Relaxed structures: AgIn with Au on 2 of 10 Ag sites and Sn on 3 of 10 In sites

The cell and atoms relaxed within their starting symmetry. The learned potential PET-MAD chose the sites of any additives.

The crystal (Ag8Au2In7Sn3), relaxed in r2SCAN:
20
Lattice="9.5226 0.2618 -0.1768 -3.4185 6.4946 -0.0572 -2.1349 -0.7774 7.0362" pbc="T T T"
In 4.255 3.668 -0.103
In -0.563 5.256 1.096
Ag -1.419 2.375 1.339
Ag 2.861 1.569 1.387
Au 6.232 5.002 1.364
Sn 3.785 6.427 1.714
Ag 1.068 3.508 2.597
In 5.03 2.814 2.787
In 0.392 0.715 3.027
Ag 4.587 -0.088 3.101
In -1.862 3.783 3.851
Ag 2.778 1.97 4.286
Ag 6.938 1.309 4.472
In 3.2 4.893 4.458
Au 0.471 4.418 5.256
Sn 1.56 -0.258 5.689
Ag 5.192 3.336 5.765
In 4.591 0.494 6.121
Ag -1.267 -0.541 6.634
Sn -1.023 2.386 6.668
